Relaxed surfaces of Hf4ZnN2 (Cmcm)

Miller indices refer to the conventional cell with roughly a = 3.3 Å, b = 11.1 Å, c = 11.5 Å. A slab's termination, or an adsorbate's site, needn't be the most stable one. Unless it was free, the lattice is the bulk crystal's, which may come from another functional.

A (130) slab with H added as an adsorbate (HHf32N16Zn8), relaxed in r2SCAN with the first 28 atoms held:
57
Lattice="7.4184 0 0 0 11.4125 0 0 0 24.0084" pbc="T T F"
Zn 7.257 8.559 6.006
Hf 2.491 8.559 6.534
Hf 5.194 6.911 6.668
Hf 5.194 10.208 6.668
N 3.042 6.42 6.842
N 3.042 10.699 6.842
N 5.993 0.712 7.22
N 5.993 4.994 7.22
Hf 0.796 5.768 7.26
Hf 0.796 11.351 7.26
Hf 3.845 1.211 7.625
Zn 1.659 2.853 7.606
Hf 6.431 2.853 7.63
Hf 3.845 4.495 7.625
Zn 5.118 8.559 8.75
Hf 0.35 8.559 8.759
Hf 2.983 6.932 9.065
Hf 2.983 10.187 9.065
N 0.785 6.4 9.316
N 0.785 10.719 9.316
Hf 6.01 5.71 9.54
Hf 6.01 11.409 9.54
N 3.816 0.715 9.781
N 3.816 4.991 9.781
Hf 1.657 1.25 10.047
Hf 1.657 4.456 10.047
Hf 4.321 2.853 10.158
Zn 6.927 2.853 10.245
Zn 2.893 8.559 11.264
Hf 5.496 8.559 11.355
Hf 0.742 6.959 11.462
Hf 0.742 10.159 11.462
N 6 6.422 11.733
N 6 10.697 11.733
Hf 3.808 0.008 11.972
Hf 3.808 5.699 11.972
N 1.618 0.692 12.194
N 1.618 5.014 12.194
Hf 6.841 1.223 12.437
Hf 6.841 4.483 12.437
Hf 2.062 2.853 12.735
Zn 4.71 2.853 12.748
Hf 5.963 6.913 13.891
Zn 0.733 8.56 13.911
Hf 3.38 8.559 13.885
Hf 5.963 10.206 13.891
Hf 1.61 0.073 14.251
Hf 1.61 5.634 14.251
N 3.817 6.408 14.289
N 3.816 10.711 14.289
N 6.79 0.708 14.656
N 6.791 4.998 14.656
Hf 4.633 1.228 14.852
Hf 4.633 4.479 14.852
Hf 7.331 2.853 14.959
Zn 2.543 2.853 15.44
H 5.516 2.853 15.88

A (130) slab with H added as an adsorbate (HHf32N16Zn8), relaxed in r2SCAN with the first 28 atoms held:
57
Lattice="7.4184 0 0 0 11.4125 0 0 0 24.0084" pbc="T T F"
Zn 7.257 8.559 6.006
Hf 2.491 8.559 6.534
Hf 5.194 6.911 6.668
Hf 5.194 10.208 6.668
N 3.042 6.42 6.842
N 3.042 10.699 6.842
N 5.993 0.712 7.22
N 5.993 4.994 7.22
Hf 0.796 5.768 7.26
Hf 0.796 11.351 7.26
Hf 3.845 1.211 7.625
Zn 1.659 2.853 7.606
Hf 6.431 2.853 7.63
Hf 3.845 4.495 7.625
Zn 5.118 8.559 8.75
Hf 0.35 8.559 8.759
Hf 2.983 6.932 9.065
Hf 2.983 10.187 9.065
N 0.785 6.4 9.316
N 0.785 10.719 9.316
Hf 6.01 5.71 9.54
Hf 6.01 11.409 9.54
N 3.816 0.715 9.781
N 3.816 4.991 9.781
Hf 1.657 1.25 10.047
Hf 1.657 4.456 10.047
Hf 4.321 2.853 10.158
Zn 6.927 2.853 10.245
Zn 2.886 8.559 11.27
Hf 5.493 8.56 11.366
Hf 0.738 6.952 11.457
Hf 0.738 10.166 11.457
N 6.007 6.419 11.747
N 6.007 10.7 11.747
Hf 3.814 5.709 11.966
Hf 3.814 11.41 11.966
N 1.617 0.693 12.195
N 1.617 5.014 12.195
Hf 6.837 1.237 12.436
Hf 6.837 4.47 12.436
Zn 4.704 2.853 12.75
Hf 2.052 2.853 12.755
Hf 5.971 6.931 13.909
Zn 0.753 8.559 13.87
Hf 3.409 8.56 13.872
Hf 5.971 10.188 13.909
Hf 1.61 0.048 14.241
Hf 1.61 5.659 14.241
N 3.792 6.39 14.266
N 3.792 10.729 14.266
N 6.767 0.713 14.646
N 6.766 4.993 14.647
Hf 4.619 1.214 14.83
Hf 4.618 4.492 14.83
H 5.242 8.56 14.92
Hf 7.319 2.853 14.973
Zn 2.551 2.853 15.501

A (130) slab with Cl added as an adsorbate (ClHf32N16Zn8), relaxed in r2SCAN with the first 28 atoms held:
57
Lattice="7.4184 0 0 0 11.4125 0 0 0 24.0084" pbc="T T F"
Zn 7.257 8.559 6.006
Hf 2.491 8.559 6.534
Hf 5.194 6.911 6.668
Hf 5.194 10.208 6.668
N 3.042 6.42 6.842
N 3.042 10.699 6.842
N 5.993 0.712 7.22
N 5.993 4.994 7.22
Hf 0.796 5.768 7.26
Hf 0.796 11.351 7.26
Hf 3.845 1.211 7.625
Zn 1.659 2.853 7.606
Hf 6.431 2.853 7.63
Hf 3.845 4.495 7.625
Zn 5.118 8.559 8.75
Hf 0.35 8.559 8.759
Hf 2.983 6.932 9.065
Hf 2.983 10.187 9.065
N 0.785 6.4 9.316
N 0.785 10.719 9.316
Hf 6.01 5.71 9.54
Hf 6.01 11.409 9.54
N 3.816 0.715 9.781
N 3.816 4.991 9.781
Hf 1.657 1.25 10.047
Hf 1.657 4.456 10.047
Hf 4.321 2.853 10.158
Zn 6.927 2.853 10.245
Zn 2.891 8.559 11.265
Hf 5.494 8.559 11.349
Hf 0.742 6.958 11.461
Hf 0.742 10.16 11.461
N 5.998 6.424 11.729
N 5.998 10.695 11.729
Hf 3.809 0.011 11.977
Hf 3.809 5.696 11.977
N 1.61 0.691 12.188
N 1.61 5.015 12.188
Hf 6.828 1.224 12.433
Hf 6.828 4.482 12.433
Hf 2.046 2.853 12.692
Zn 4.693 2.853 12.802
Hf 5.974 6.92 13.878
Zn 0.741 8.559 13.911
Hf 3.386 8.559 13.888
Hf 5.974 10.199 13.878
Hf 1.6 0.085 14.249
Hf 1.6 5.621 14.249
N 3.817 6.405 14.291
N 3.817 10.714 14.291
N 6.797 0.699 14.646
N 6.797 5.007 14.646
Hf 4.628 1.184 14.893
Hf 4.628 4.522 14.892
Hf 7.338 2.853 14.957
Zn 2.523 2.853 15.345
Cl 5.599 2.853 16.849

A (130) slab with Cl added as an adsorbate (ClHf32N16Zn8), relaxed in r2SCAN with the first 28 atoms held:
57
Lattice="7.4184 0 0 0 11.4125 0 0 0 24.0084" pbc="T T F"
Zn 7.257 8.559 6.006
Hf 2.491 8.559 6.534
Hf 5.194 6.911 6.668
Hf 5.194 10.208 6.668
N 3.042 6.42 6.842
N 3.042 10.699 6.842
N 5.993 0.712 7.22
N 5.993 4.994 7.22
Hf 0.796 5.768 7.26
Hf 0.796 11.351 7.26
Hf 3.845 1.211 7.625
Zn 1.659 2.853 7.606
Hf 6.431 2.853 7.63
Hf 3.845 4.495 7.625
Zn 5.118 8.559 8.75
Hf 0.35 8.559 8.759
Hf 2.983 6.932 9.065
Hf 2.983 10.187 9.065
N 0.785 6.4 9.316
N 0.785 10.719 9.316
Hf 6.01 5.71 9.54
Hf 6.01 11.409 9.54
N 3.816 0.715 9.781
N 3.816 4.991 9.781
Hf 1.657 1.25 10.047
Hf 1.657 4.456 10.047
Hf 4.321 2.853 10.158
Zn 6.927 2.853 10.245
Zn 2.882 8.559 11.29
Hf 5.492 8.559 11.399
Hf 0.734 6.944 11.453
Hf 0.734 10.175 11.453
N 6.005 6.414 11.751
N 6.005 10.704 11.751
Hf 3.819 0.005 11.967
Hf 3.819 5.701 11.967
N 1.62 0.695 12.19
N 1.62 5.011 12.19
Hf 6.834 1.245 12.437
Hf 6.834 4.461 12.437
Hf 2.048 2.853 12.744
Zn 4.695 2.853 12.752
Zn 0.768 8.559 13.805
Hf 5.99 6.901 13.926
Hf 3.402 8.559 13.905
Hf 5.99 10.218 13.926
Hf 1.616 0.061 14.234
Hf 1.616 5.645 14.234
N 3.786 6.369 14.228
N 3.786 10.75 14.228
N 6.781 0.724 14.661
N 6.781 4.982 14.661
Hf 4.628 1.218 14.834
Hf 4.628 4.488 14.834
Hf 7.336 2.853 14.978
Zn 2.563 2.853 15.496
Cl 5.241 8.559 15.867

A (130) slab with Cl added as an adsorbate (ClHf32N16Zn8), relaxed in r2SCAN with the first 28 atoms held:
57
Lattice="7.4184 0 0 0 11.4125 0 0 0 24.0084" pbc="T T F"
Zn 7.257 8.559 6.006
Hf 2.491 8.559 6.534
Hf 5.194 6.911 6.668
Hf 5.194 10.208 6.668
N 3.042 6.42 6.842
N 3.042 10.699 6.842
N 5.993 0.712 7.22
N 5.993 4.994 7.22
Hf 0.796 5.768 7.26
Hf 0.796 11.351 7.26
Hf 3.845 1.211 7.625
Zn 1.659 2.853 7.606
Hf 6.431 2.853 7.63
Hf 3.845 4.495 7.625
Zn 5.118 8.559 8.75
Hf 0.35 8.559 8.759
Hf 2.983 6.932 9.065
Hf 2.983 10.187 9.065
N 0.785 6.4 9.316
N 0.785 10.719 9.316
Hf 6.01 5.71 9.54
Hf 6.01 11.409 9.54
N 3.816 0.715 9.781
N 3.816 4.991 9.781
Hf 1.657 1.25 10.047
Hf 1.657 4.456 10.047
Hf 4.321 2.853 10.158
Zn 6.927 2.853 10.245
Zn 2.89 8.557 11.255
Hf 5.499 8.558 11.339
Hf 0.739 6.957 11.461
Hf 0.742 10.162 11.457
N 5.996 6.425 11.719
N 5.994 10.702 11.727
Hf 3.811 0.005 11.967
Hf 3.809 5.697 11.966
N 1.625 0.697 12.204
N 1.6 5.018 12.19
Hf 6.837 1.23 12.433
Hf 6.806 4.476 12.44
Hf 2.032 2.868 12.704
Zn 4.678 2.769 12.845
Hf 5.975 6.93 13.874
Zn 0.743 8.555 13.908
Hf 3.38 8.566 13.867
Hf 5.974 10.189 13.866
Hf 1.588 0.054 14.237
Hf 1.59 5.633 14.244
N 3.833 10.718 14.225
N 3.824 6.424 14.285
N 6.81 0.697 14.625
N 6.776 4.994 14.673
Hf 4.636 4.524 14.829
Hf 7.312 2.851 14.952
Hf 4.674 1.105 15.133
Zn 2.557 2.881 15.383
Cl 4.791 0.461 17.41
